Relaxed structures from a DFT study of interstitial O in amorphous In-Ga oxide (In:Ga = 1:5)

They can include metastable forms and reference structures, such as a clean host or a free molecule. Learned potentials proposed many of the starting structures, and made any amorphous part.

A periodic cell (Ga60In12O109), relaxed in r2SCAN:
181
Lattice="12.9771 0 0 0 12.9771 0 0 0 12.9771" pbc="T T T"
O 6.46 3.228 0.046
Ga 7.913 2.011 0.056
O 11.237 5.257 0.119
Ga 11.461 7.173 0.062
Ga 2.677 8.152 0.056
Ga 8.356 9.338 0.115
O 12.37 10.014 0.096
O 4.16 4.323 0.188
O 11.969 2.392 0.275
Ga 12.835 4.092 0.443
In 10.85 11.394 0.444
Ga 4.976 5.907 0.649
O 1.541 3.115 0.679
O 2.164 12.68 0.68
O 8.382 5.682 0.766
O 9.435 2.75 0.939
O 3.265 6.633 0.895
O 10.044 8.033 0.875
O 5.041 12.192 0.878
Ga 2.445 4.855 0.964
Ga 9.803 4.551 1.114
O 3.996 1.649 1.203
In 7.331 12.08 1.17
O 12.769 7.606 1.306
O 7.529 8.155 1.361
O 2.094 9.367 1.365
Ga 5.559 2.562 1.512
O 9.027 10.587 1.526
O 6.982 1.244 1.717
Ga 10.93 1.715 1.664
Ga 0.225 9.466 1.714
O 4.833 9.486 1.67
Ga 2.48 2.339 2.017
Ga 8.999 7.01 2.026
O 10.792 12.865 1.986
O 12.944 4.803 2.21
O 5.621 6.381 2.286
Ga 6.002 8.238 2.31
O 0.26 11.389 2.362
Ga 1.766 12.381 2.427
O 3.03 4.043 2.626
Ga 3.314 9.689 2.684
Ga 4.851 12.363 2.716
O 9.861 5.39 2.802
Ga 0.112 6.607 2.813
O 6.136 3.58 2.919
O 6.508 11.555 3.022
Ga 9.429 9.778 3.17
O 3.249 11.491 3.15
O 1.774 1.112 3.26
O 11.641 2.238 3.266
O 11.223 10.137 3.258
O 1.895 6.42 3.359
Ga 11.725 11.998 3.429
O 0.508 8.622 3.524
O 9.072 8.007 3.626
Ga 5.829 5.186 3.715
O 4.992 0.861 3.758
In 7.072 1.885 3.856
O 8.983 2.594 3.852
In 12.423 4.019 4.084
O 6.273 8.534 4.081
O 3.533 8.659 4.177
Ga 2.621 4.937 4.257
O 7.382 5.851 4.529
O 12.264 6.128 4.453
O 8.759 10.649 4.643
Ga 10.402 1.78 4.734
In 9.175 4.656 4.681
Ga 1.967 7.756 4.684
Ga 12.466 9.626 4.741
Ga 7.163 11.541 4.741
O 1.385 3.6 4.831
O 4.396 5.194 4.837
O 10.799 12.953 4.768
Ga 7.695 7.652 4.871
Ga 1.537 1.752 5.047
O 12.801 11.439 4.998
O 7.506 0.319 5.196
Ga 4.971 9.067 5.388
Ga 4.741 1.13 5.547
O 10.923 3.511 5.492
O 5.841 2.591 5.56
O 1.137 9.177 5.739
O 5.858 10.707 5.684
O 2.278 6.303 5.879
O 0.045 1.256 5.978
Ga 11.665 6.821 6.049
O 11.401 8.679 5.955
O 2.975 1.313 6.085
O 8.374 3.714 6.341
Ga 11.876 12.462 6.264
O 8.113 8.452 6.427
O 10.118 5.937 6.484
O 5.462 7.687 6.569
O 3.723 9.938 6.596
In 9.291 10.089 6.628
O 9.886 1.388 6.705
In 4.322 5.993 6.808
Ga 8.226 0.619 6.892
O 4.985 0.038 6.997
Ga 6.752 3.242 6.988
O 1.062 9.583 7.127
Ga 10.053 3.177 7.227
O 10.979 11.028 7.175
Ga 4.84 11.235 7.286
O 8.161 11.834 7.349
O 12.816 6.583 7.479
Ga 1.577 6.054 7.704
Ga 0.062 1.628 7.82
O 5.719 4.587 7.76
O 2.986 4.743 7.938
Ga 2.741 9.2 7.875
Ga 3.312 0.761 7.955
O 7.29 1.766 8.045
In 12.094 9.481 8
O 12.396 12.881 8.038
O 11.847 3.01 8.131
In 6.859 8.333 8.135
O 2.776 7.404 8.214
Ga 9.782 6.027 8.317
O 1.76 1.762 8.548
O 5.874 10.296 8.518
O 8.127 6.683 8.611
O 3.285 12.003 8.649
O 4.502 1.952 8.735
O 9.262 4.042 8.704
O 10.744 7.962 8.738
O 8.507 9.696 8.932
Ga 7.42 11.185 8.901
Ga 4.064 3.709 9.028
In 6.777 5.402 9.452
O 5.681 7.227 9.5
O 0.381 8.637 9.506
O 11.162 5.548 9.575
Ga 12.263 7.034 9.587
O 0.999 6.103 9.717
O 3.033 9.452 9.663
Ga 11.865 12.405 9.744
Ga 11.881 3.875 9.764
In 6.293 1.409 9.892
O 11.678 10.557 10.007
Ga 2.079 7.779 10.088
O 5.572 3.876 10.236
O 7.355 12.47 10.177
Ga 2.908 11.191 10.281
O 12.851 1.004 10.37
Ga 1.594 2.097 10.403
In 9.889 9.036 10.404
O 10.354 0.228 10.523
Ga 9.027 3.493 10.466
O 3.016 3.534 10.662
O 0.481 3.607 10.659
O 10.725 3.019 10.936
Ga 1.844 5.013 10.992
O 8.216 5.082 10.979
O 3.232 6.51 10.957
O 1.165 11.201 11.028
O 7.984 2.12 11.074
Ga 4.828 7.44 11.058
Ga 8.864 12.415 11.235
O 11.609 7.909 11.331
Ga 0.028 9.603 11.266
O 2.313 0.772 11.438
O 5.03 1.398 11.611
Ga 11.529 1.454 11.63
O 8.387 8.114 11.623
O 4.053 11.561 11.668
Ga 4.89 3.251 11.839
O 1.401 8.368 11.778
O 9.478 10.679 11.848
Ga 7.874 6.433 12.172
O 5.984 6.482 12.213
O 4.275 8.797 12.18
Ga 0.981 12.647 12.205
O 12.141 12.805 12.521
Ga 3.839 0.285 12.635
O 1.117 5.37 12.669
O 6.864 10.495 12.784
O 8.607 0.202 12.888
Ga 5.016 10.43 12.857

A periodic cell (Ga60In12O109), relaxed in HSE06:
181
Lattice="12.9771 0 0 0 12.9771 0 0 0 12.9771" pbc="T T T"
Ga 7.916 2.012 0.059
O 6.459 3.211 0.056
O 11.236 5.261 0.141
Ga 11.456 7.176 0.073
Ga 2.679 8.151 0.05
Ga 8.36 9.337 0.127
O 12.374 10.014 0.103
O 4.166 4.326 0.173
O 11.959 2.401 0.267
In 10.865 11.393 0.44
Ga 12.832 4.094 0.458
Ga 4.968 5.912 0.646
O 1.533 3.111 0.692
O 2.159 12.692 0.677
O 8.392 5.691 0.75
O 9.436 2.75 0.943
Ga 2.452 4.838 0.942
O 3.257 6.625 0.883
O 10.042 8.033 0.886
O 5.046 12.198 0.873
Ga 9.796 4.553 1.121
O 4 1.653 1.201
In 7.33 12.077 1.171
O 12.76 7.604 1.319
O 7.53 8.158 1.371
O 2.099 9.351 1.373
Ga 5.566 2.547 1.522
O 9.033 10.591 1.526
O 6.986 1.239 1.732
Ga 10.938 1.71 1.656
Ga 0.235 9.457 1.716
O 4.836 9.482 1.672
Ga 2.484 2.339 2.016
Ga 8.995 7.011 2.027
O 10.811 12.86 1.978
O 12.937 4.803 2.219
O 5.617 6.38 2.281
Ga 6.003 8.236 2.316
O 0.268 11.38 2.373
Ga 1.766 12.382 2.419
O 3.028 4.045 2.611
Ga 3.32 9.691 2.683
Ga 4.854 12.368 2.708
O 9.825 5.388 2.807
Ga 0.114 6.604 2.821
O 6.128 3.571 2.927
O 6.507 11.561 3.013
O 3.254 11.494 3.128
Ga 9.429 9.782 3.171
O 1.783 1.112 3.258
O 11.62 2.252 3.258
O 11.218 10.14 3.275
O 1.892 6.422 3.373
Ga 11.729 11.989 3.43
O 0.507 8.618 3.529
O 9.059 8.017 3.622
Ga 5.835 5.186 3.706
O 4.995 0.853 3.763
In 7.068 1.878 3.861
O 8.965 2.595 3.873
In 12.426 4.012 4.085
O 6.261 8.516 4.088
Ga 2.625 4.935 4.241
O 3.526 8.677 4.185
O 7.382 5.854 4.529
O 12.262 6.112 4.451
O 8.748 10.65 4.643
Ga 10.395 1.783 4.729
In 9.167 4.65 4.685
Ga 1.971 7.762 4.689
Ga 12.468 9.617 4.745
Ga 7.151 11.537 4.733
O 1.389 3.597 4.811
O 4.398 5.182 4.824
O 10.82 12.963 4.765
Ga 7.696 7.655 4.872
Ga 1.551 1.752 5.046
O 12.798 11.428 4.999
O 7.495 0.309 5.197
Ga 4.967 9.06 5.399
Ga 4.746 1.131 5.548
O 10.92 3.51 5.481
O 5.856 2.579 5.565
O 5.847 10.704 5.674
O 1.137 9.176 5.752
O 2.301 6.319 5.884
O 0.071 1.244 5.979
O 11.423 8.656 5.957
O 2.988 1.329 6.087
Ga 11.677 6.803 6.052
Ga 11.88 12.448 6.259
O 8.377 3.732 6.351
O 8.103 8.473 6.423
O 10.129 5.931 6.488
O 5.45 7.68 6.584
O 3.726 9.934 6.612
In 9.277 10.107 6.625
O 9.864 1.397 6.686
In 4.332 5.973 6.784
Ga 8.216 0.618 6.888
O 4.973 0.031 6.991
Ga 6.759 3.243 6.989
O 1.058 9.551 7.116
Ga 10.056 3.175 7.217
O 10.988 10.997 7.156
Ga 4.841 11.232 7.284
O 8.173 11.838 7.362
O 12.828 6.565 7.475
Ga 1.591 6.068 7.704
Ga 0.061 1.62 7.812
O 5.728 4.587 7.757
O 3.003 4.759 7.939
Ga 2.735 9.203 7.883
Ga 3.321 0.762 7.956
O 7.282 1.762 8.043
In 12.09 9.458 7.994
O 12.354 12.892 8.031
O 11.846 2.998 8.12
In 6.865 8.331 8.133
O 2.769 7.415 8.234
Ga 9.78 6.016 8.312
O 1.756 1.742 8.545
O 5.889 10.297 8.503
O 8.121 6.668 8.583
O 4.508 1.955 8.74
O 9.282 4.035 8.702
O 3.292 12.011 8.658
O 10.747 7.966 8.755
O 8.507 9.694 8.946
Ga 7.426 11.181 8.906
Ga 4.061 3.71 9.033
In 6.765 5.416 9.444
O 5.712 7.249 9.526
O 0.369 8.639 9.511
O 11.165 5.548 9.565
Ga 12.258 7.036 9.607
Ga 11.872 3.87 9.746
O 0.995 6.114 9.725
O 3.017 9.463 9.666
Ga 11.853 12.406 9.742
In 6.299 1.406 9.893
O 11.683 10.562 10.008
Ga 2.071 7.783 10.091
O 5.558 3.903 10.237
O 7.365 12.472 10.172
Ga 2.908 11.197 10.284
O 12.851 0.987 10.372
Ga 1.595 2.099 10.392
In 9.894 9.042 10.411
O 10.354 0.225 10.54
Ga 9.024 3.503 10.461
O 3.001 3.54 10.645
O 0.475 3.601 10.626
O 10.721 3.016 10.923
Ga 1.83 5.009 10.979
O 8.204 5.093 10.959
O 3.229 6.524 10.96
O 1.171 11.207 11.037
O 7.972 2.141 11.073
Ga 4.824 7.444 11.064
Ga 8.864 12.413 11.242
O 11.602 7.907 11.341
Ga 0.033 9.612 11.265
O 2.309 0.786 11.442
O 5.027 1.406 11.597
Ga 11.534 1.458 11.622
O 8.406 8.12 11.636
O 4.052 11.566 11.672
Ga 4.91 3.254 11.838
O 1.401 8.377 11.78
O 9.487 10.688 11.855
Ga 7.872 6.439 12.164
O 5.983 6.498 12.224
O 4.275 8.804 12.183
Ga 0.98 12.658 12.199
O 12.145 12.815 12.529
Ga 3.837 0.291 12.629
O 1.118 5.346 12.661
O 6.868 10.496 12.796
O 8.576 0.205 12.884
Ga 5.02 10.435 12.858

A periodic cell (Ga60In12O109, charge -1, net moment 1 μB), relaxed in r2SCAN:
181
Lattice="12.9771 0 0 0 12.9771 0 0 0 12.9771" pbc="T T T"
Ga 7.909 2.005 0.041
O 6.454 3.216 0.048
Ga 2.623 8.184 0.049
O 11.236 5.267 0.121
Ga 11.457 7.192 0.072
Ga 8.319 9.337 0.092
O 12.374 10.013 0.105
O 4.152 4.346 0.172
O 11.964 2.402 0.287
Ga 12.832 4.103 0.443
In 10.842 11.361 0.503
Ga 4.954 5.933 0.64
O 1.54 3.13 0.686
O 2.178 12.676 0.668
O 8.368 5.671 0.759
O 9.429 2.747 0.929
O 3.241 6.657 0.869
O 10.01 8.031 0.854
O 5.029 12.186 0.88
Ga 2.439 4.871 0.958
Ga 9.8 4.548 1.103
O 3.998 1.67 1.181
In 7.304 12.067 1.158
O 7.497 8.142 1.342
O 12.721 7.629 1.363
O 2.016 9.363 1.377
Ga 5.569 2.546 1.522
O 8.948 10.589 1.494
O 6.985 1.232 1.723
Ga 10.926 1.707 1.673
O 4.785 9.469 1.654
Ga 0.102 9.511 1.819
Ga 2.496 2.362 2.016
Ga 8.977 7.005 2.014
O 10.759 12.873 2.005
O 12.953 4.814 2.211
O 5.596 6.386 2.283
Ga 5.98 8.25 2.311
O 0.292 11.46 2.387
Ga 1.806 12.406 2.42
O 3.045 4.064 2.621
Ga 3.258 9.654 2.678
Ga 4.854 12.319 2.729
O 9.859 5.386 2.789
Ga 0.119 6.613 2.832
O 6.159 3.571 2.919
O 11.248 10.161 2.913
O 6.505 11.516 3.023
Ga 9.472 9.769 3.106
O 3.248 11.464 3.157
O 1.82 1.126 3.262
O 11.656 2.244 3.265
O 1.899 6.426 3.369
Ga 11.74 11.932 3.426
O 9.075 8.016 3.602
O 0.545 8.684 3.584
O 4.993 0.838 3.747
Ga 5.844 5.185 3.701
O 9.007 2.575 3.848
In 7.094 1.865 3.851
In 12.433 4.024 4.084
O 6.266 8.553 4.076
O 3.537 8.65 4.183
Ga 2.64 4.929 4.272
O 7.403 5.862 4.49
O 12.261 6.136 4.459
O 8.818 10.644 4.598
Ga 10.43 1.76 4.729
In 9.188 4.656 4.673
Ga 2.003 7.713 4.737
Ga 7.18 11.489 4.742
O 1.39 3.579 4.813
O 4.432 5.173 4.838
O 10.885 12.933 4.769
Ga 7.689 7.666 4.85
Ga 1.564 1.744 5.049
O 12.815 11.355 5.027
Ga 12.829 9.547 5.054
O 7.528 0.282 5.166
Ga 4.952 9.09 5.413
Ga 4.767 1.09 5.542
O 10.936 3.509 5.491
O 5.868 2.553 5.554
O 5.881 10.692 5.724
O 2.302 6.166 5.859
O 0.091 1.216 5.991
O 11.453 8.697 6
O 3.006 1.327 6.089
Ga 11.674 6.824 6.067
O 1.219 8.746 6.093
O 8.377 3.719 6.326
Ga 11.918 12.43 6.291
O 8.122 8.452 6.41
O 10.102 5.959 6.466
O 5.481 7.676 6.546
O 3.696 9.947 6.605
In 9.322 10.068 6.594
O 9.881 1.389 6.67
In 4.326 5.999 6.812
Ga 8.229 0.599 6.868
O 5.001 0.013 6.995
Ga 6.759 3.232 6.981
Ga 10.052 3.174 7.217
O 10.947 11.059 7.196
O 8.172 11.816 7.319
Ga 4.776 11.215 7.364
O 12.771 6.416 7.488
Ga 2.377 9.265 7.644
O 0.98 10.584 7.557
Ga 1.569 6.026 7.688
Ga 0.068 1.638 7.822
O 5.741 4.582 7.753
Ga 3.337 0.781 7.956
O 7.308 1.751 8.03
O 3.017 4.761 7.979
In 12.113 9.564 8.05
O 11.848 3.016 8.13
O 2.679 7.458 8.115
In 6.851 8.342 8.121
O 12.319 12.939 8.066
Ga 9.787 6.049 8.306
O 5.886 10.289 8.542
O 1.765 1.76 8.556
O 8.128 6.692 8.602
O 4.531 1.972 8.725
O 9.258 4.04 8.691
O 10.748 7.956 8.723
O 3.366 12.054 8.695
O 8.521 9.689 8.923
Ga 7.438 11.18 8.876
Ga 4.079 3.719 9.051
In 6.783 5.406 9.441
O 0.362 8.586 9.444
Ga 12.271 7.006 9.545
O 5.68 7.224 9.487
O 2.963 9.47 9.499
O 11.132 5.547 9.607
O 1.001 6.086 9.699
Ga 11.882 3.881 9.766
Ga 11.868 12.408 9.775
In 6.306 1.395 9.883
Ga 2.112 7.812 9.992
O 11.674 10.557 10.038
Ga 2.895 11.134 10.248
O 7.379 12.468 10.152
O 5.572 3.896 10.252
O 12.861 0.993 10.409
Ga 1.595 2.104 10.414
In 9.887 9.016 10.401
O 10.354 0.227 10.546
Ga 9.032 3.5 10.456
O 3.016 3.531 10.675
O 0.479 3.609 10.662
O 10.726 3.012 10.934
O 3.232 6.511 10.889
Ga 1.849 5.034 10.98
O 8.215 5.084 10.974
Ga 4.814 7.443 11.041
O 1.154 11.2 11.02
O 7.978 2.135 11.061
Ga 8.87 12.387 11.238
O 11.615 7.921 11.335
Ga 0.016 9.59 11.284
O 2.308 0.786 11.451
O 5.034 1.39 11.598
O 8.366 8.108 11.606
Ga 11.525 1.448 11.653
O 1.407 8.368 11.713
O 4.022 11.545 11.658
Ga 4.884 3.245 11.845
O 9.471 10.661 11.85
O 4.232 8.802 12.147
Ga 7.859 6.432 12.169
O 5.97 6.498 12.207
Ga 0.973 12.642 12.2
Ga 3.83 0.277 12.617
O 12.132 12.796 12.553
O 1.111 5.379 12.661
Ga 4.983 10.421 12.843
O 6.826 10.486 12.752
O 8.566 0.197 12.87

A periodic cell (Ga60In12O109, charge -1, net moment 1 μB), relaxed in HSE06:
181
Lattice="12.9771 0 0 0 12.9771 0 0 0 12.9771" pbc="T T T"
Ga 7.912 2.006 0.044
Ga 2.622 8.184 0.046
O 6.451 3.197 0.057
O 11.233 5.269 0.142
Ga 11.451 7.192 0.083
Ga 8.317 9.336 0.104
O 12.379 10.019 0.11
O 4.156 4.346 0.164
O 11.955 2.412 0.276
Ga 12.828 4.105 0.461
In 10.855 11.359 0.505
Ga 4.944 5.935 0.641
O 1.53 3.126 0.708
O 8.376 5.679 0.746
O 2.175 12.68 0.666
O 9.43 2.748 0.931
Ga 2.443 4.854 0.943
O 3.231 6.647 0.856
O 10.009 8.03 0.865
O 5.031 12.191 0.873
Ga 9.792 4.55 1.11
O 4 1.669 1.184
In 7.3 12.064 1.154
O 12.716 7.626 1.37
O 7.498 8.146 1.355
O 2.02 9.348 1.386
Ga 5.576 2.528 1.532
O 8.945 10.595 1.49
O 6.988 1.224 1.737
Ga 10.934 1.705 1.664
O 4.788 9.463 1.653
Ga 0.107 9.505 1.822
Ga 2.502 2.362 2.021
Ga 8.975 7.007 2.015
O 10.779 12.873 1.992
O 12.947 4.82 2.22
O 5.593 6.386 2.28
Ga 5.98 8.248 2.318
O 0.303 11.453 2.404
Ga 1.809 12.408 2.416
O 3.043 4.066 2.612
Ga 3.266 9.657 2.676
Ga 4.855 12.328 2.718
O 9.825 5.385 2.793
Ga 0.121 6.619 2.843
O 6.156 3.56 2.924
O 11.237 10.175 2.894
O 6.5 11.522 3.012
Ga 9.469 9.776 3.101
O 3.255 11.467 3.138
O 1.829 1.125 3.263
O 11.638 2.26 3.255
O 1.897 6.425 3.384
Ga 11.745 11.925 3.425
O 9.069 8.027 3.598
O 0.531 8.673 3.58
Ga 5.856 5.183 3.69
O 4.997 0.832 3.752
In 7.095 1.859 3.854
O 8.994 2.575 3.865
In 12.438 4.02 4.082
O 6.259 8.536 4.084
O 3.542 8.66 4.183
Ga 2.645 4.925 4.264
O 7.407 5.866 4.491
O 12.26 6.121 4.458
O 8.805 10.646 4.593
Ga 10.425 1.763 4.723
In 9.185 4.65 4.677
Ga 2.025 7.707 4.743
Ga 7.166 11.488 4.728
O 1.392 3.574 4.796
O 4.441 5.155 4.823
Ga 7.697 7.67 4.849
O 10.907 12.944 4.762
O 12.802 11.332 5.033
Ga 1.575 1.744 5.051
Ga 12.848 9.527 5.065
O 7.521 0.273 5.167
Ga 4.952 9.084 5.424
Ga 4.772 1.095 5.542
O 10.936 3.507 5.479
O 5.888 2.542 5.558
O 5.88 10.687 5.718
O 2.336 6.161 5.862
O 0.116 1.198 5.995
O 11.493 8.671 6.021
O 3.019 1.347 6.092
Ga 11.692 6.802 6.074
O 1.255 8.749 6.077
O 8.385 3.73 6.332
Ga 11.914 12.413 6.286
O 8.114 8.47 6.408
O 10.116 5.952 6.472
O 5.465 7.67 6.565
O 3.701 9.951 6.613
In 9.29 10.095 6.591
O 9.863 1.395 6.652
In 4.348 5.966 6.786
Ga 8.22 0.599 6.865
O 4.989 0.009 6.986
Ga 6.773 3.231 6.982
Ga 10.058 3.17 7.207
O 10.944 11.028 7.176
O 8.178 11.823 7.339
Ga 4.778 11.215 7.367
O 12.79 6.395 7.486
Ga 2.378 9.261 7.638
O 0.96 10.576 7.581
O 5.759 4.581 7.748
Ga 1.587 6.034 7.686
Ga 0.066 1.621 7.818
Ga 3.349 0.783 7.957
O 7.302 1.747 8.03
O 3.04 4.777 7.985
O 11.848 3.001 8.117
O 2.665 7.47 8.129
In 6.855 8.337 8.121
In 12.085 9.54 8.054
O 12.277 12.942 8.056
Ga 9.785 6.04 8.304
O 5.898 10.287 8.528
O 1.762 1.738 8.554
O 8.12 6.676 8.573
O 4.538 1.974 8.734
O 9.277 4.032 8.688
O 10.743 7.951 8.748
O 3.381 12.061 8.702
O 8.517 9.686 8.941
Ga 7.439 11.174 8.887
Ga 4.073 3.716 9.063
In 6.772 5.418 9.434
O 5.712 7.244 9.518
O 0.343 8.59 9.451
O 2.941 9.481 9.495
O 11.136 5.542 9.595
Ga 12.266 7.006 9.569
Ga 11.873 3.872 9.746
O 0.997 6.098 9.709
Ga 11.852 12.411 9.769
In 6.312 1.391 9.886
Ga 2.101 7.819 9.993
O 11.674 10.563 10.036
Ga 2.895 11.139 10.247
O 7.384 12.469 10.154
O 5.555 3.926 10.256
O 12.854 0.983 10.398
Ga 1.591 2.103 10.403
Ga 9.031 3.507 10.45
In 9.886 9.017 10.414
O 10.351 0.224 10.562
O 0.475 3.604 10.627
O 3 3.535 10.664
O 10.722 3.008 10.921
O 3.226 6.525 10.888
Ga 1.837 5.03 10.97
O 8.203 5.094 10.956
Ga 4.809 7.443 11.049
O 1.159 11.203 11.025
O 7.965 2.155 11.06
Ga 8.869 12.384 11.247
O 11.606 7.918 11.347
Ga 0.019 9.599 11.283
O 2.296 0.797 11.46
O 5.026 1.398 11.585
Ga 11.531 1.45 11.644
O 8.379 8.11 11.622
O 1.406 8.377 11.713
O 4.018 11.547 11.66
Ga 4.9 3.248 11.847
O 9.478 10.668 11.858
O 4.228 8.807 12.15
Ga 7.853 6.434 12.162
O 5.966 6.511 12.222
Ga 0.973 12.643 12.2
Ga 3.825 0.28 12.61
O 12.136 12.804 12.554
O 1.112 5.353 12.655
Ga 4.984 10.423 12.841
O 6.825 10.485 12.76
O 8.535 0.201 12.865

A periodic cell (Ga60In12O109, charge -2), relaxed in r2SCAN:
181
Lattice="12.9771 0 0 0 12.9771 0 0 0 12.9771" pbc="T T T"
Ga 5.001 10.424 0.006
Ga 7.905 1.987 0.076
O 6.443 3.176 0.066
O 4.157 4.375 0.127
O 11.224 5.276 0.106
Ga 11.422 7.204 0.063
Ga 2.617 8.16 0.114
Ga 8.347 9.346 0.12
O 12.365 10.042 0.164
O 11.963 2.417 0.295
Ga 12.836 4.122 0.438
Ga 4.933 6.032 0.445
In 10.843 11.415 0.445
O 1.528 3.117 0.702
O 8.359 5.676 0.75
O 2.211 12.659 0.738
O 9.431 2.749 0.934
Ga 2.468 4.84 0.939
O 3.215 6.624 0.91
O 10.003 8.037 0.903
O 5.053 12.204 0.983
Ga 9.795 4.558 1.09
O 3.989 1.692 1.173
O 12.724 7.606 1.322
O 7.476 8.136 1.321
In 7.336 12.059 1.251
O 2.041 9.381 1.415
O 9.009 10.582 1.542
Ga 5.575 2.516 1.551
Ga 10.924 1.719 1.676
O 6.999 1.223 1.773
Ga 0.13 9.489 1.812
O 4.827 9.575 1.822
Ga 2.48 2.342 2.031
Ga 8.947 6.996 2.019
O 10.791 12.876 1.982
O 12.9 4.804 2.211
O 5.59 6.371 2.158
Ga 5.963 8.226 2.3
O 0.292 11.46 2.387
Ga 1.815 12.394 2.487
O 3.039 4.04 2.621
O 9.835 5.368 2.789
Ga 0.064 6.608 2.819
Ga 3.242 9.661 2.752
Ga 4.885 12.266 2.834
O 6.148 3.537 2.945
O 11.274 10.132 3.105
O 6.563 11.532 3.13
Ga 9.487 9.754 3.173
O 1.808 1.125 3.299
O 11.645 2.245 3.268
O 3.242 11.464 3.256
O 1.842 6.385 3.383
Ga 11.758 11.943 3.432
O 0.497 8.65 3.518
Ga 5.819 5.197 3.598
O 9.023 7.995 3.6
O 4.973 0.831 3.797
In 7.062 1.839 3.909
O 8.98 2.551 3.862
In 12.427 4.023 4.096
O 6.217 8.482 4.079
O 3.481 8.61 4.222
Ga 2.628 4.912 4.26
O 7.37 5.825 4.452
O 12.227 6.122 4.464
Ga 10.416 1.748 4.721
In 9.156 4.625 4.667
Ga 1.922 7.681 4.722
O 8.832 10.572 4.688
O 1.384 3.571 4.83
O 4.431 5.161 4.776
Ga 7.651 7.624 4.847
O 10.888 12.938 4.755
Ga 12.622 9.542 4.916
Ga 7.225 11.442 4.873
O 12.845 11.361 5.037
Ga 1.558 1.736 5.096
O 7.515 0.266 5.222
Ga 4.926 9.043 5.425
O 10.926 3.485 5.488
Ga 4.747 1.081 5.599
O 5.859 2.538 5.626
O 11.226 8.657 5.753
O 5.867 10.63 5.764
O 2.336 6.168 5.88
O 0.087 1.209 6.041
Ga 11.589 6.863 6.045
O 1.029 8.706 5.967
O 2.989 1.315 6.142
Ga 11.922 12.441 6.285
O 8.388 3.707 6.356
O 8.114 8.354 6.419
O 10.059 5.919 6.471
O 5.476 7.626 6.531
In 9.477 9.839 6.63
O 3.676 9.898 6.618
O 9.89 1.354 6.671
In 4.388 5.916 6.758
Ga 8.249 0.552 6.908
Ga 6.781 3.218 7.044
O 4.944 12.921 7.009
O 10.991 11.035 7.145
Ga 10.09 3.117 7.213
O 8.212 11.755 7.292
O 12.761 6.485 7.429
Ga 2.137 9.31 7.36
Ga 4.754 11.141 7.426
Ga 1.589 6.087 7.679
O 5.756 4.566 7.819
Ga 0.059 1.617 7.892
Ga 3.339 0.683 8.023
O 3.059 4.829 8.018
O 1.16 10.678 7.972
O 7.32 1.713 8.061
O 11.868 3.048 8.134
O 2.516 7.643 8.12
In 6.853 8.311 8.102
O 12.204 12.971 8.092
In 12.3 9.874 8.238
Ga 9.62 5.812 8.272
O 1.777 1.686 8.597
O 10.874 8.246 8.627
O 5.917 10.244 8.559
O 4.525 1.934 8.723
O 9.271 3.94 8.704
O 8.071 6.623 8.665
Ga 7.471 11.148 8.846
O 3.518 11.969 8.841
O 8.529 9.644 8.917
Ga 4.08 3.686 9.047
Ga 12.246 7.062 9.286
O 5.603 7.294 9.431
O 11.085 5.625 9.507
In 6.619 5.491 9.643
O 0.958 6.058 9.621
O 0.361 8.601 9.588
Ga 11.876 3.958 9.759
Ga 11.845 12.496 9.843
In 6.294 1.373 9.901
Ga 2.041 7.821 10.011
O 3.393 9.199 10.006
O 7.389 12.445 10.13
O 11.698 10.675 10.169
O 5.58 3.798 10.269
Ga 2.98 10.973 10.327
O 12.824 1.094 10.354
Ga 1.589 2.105 10.45
In 9.914 9.034 10.389
Ga 9.007 3.489 10.496
O 10.326 0.306 10.615
O 3.001 3.522 10.658
O 0.471 3.637 10.652
Ga 4.587 7.835 10.822
O 10.732 3.092 10.949
Ga 1.849 5.066 10.946
O 3.209 6.528 10.87
O 8.219 5.081 10.991
O 7.981 2.101 11.091
O 1.263 11.083 11.137
Ga 8.84 12.417 11.26
O 11.553 7.997 11.374
Ga 0.01 9.538 11.368
O 2.279 0.781 11.508
O 5.019 1.351 11.614
O 8.401 8.133 11.623
Ga 11.542 1.517 11.658
O 1.371 8.294 11.818
O 4.05 11.51 11.769
Ga 4.864 3.202 11.871
O 9.461 10.695 11.86
O 5.968 6.494 12.001
Ga 7.833 6.469 12.173
Ga 1.034 12.556 12.258
O 4.354 8.696 12.459
O 12.187 12.806 12.488
O 1.126 5.355 12.65
Ga 3.842 0.252 12.671
O 6.846 10.504 12.839
O 8.558 0.187 12.914
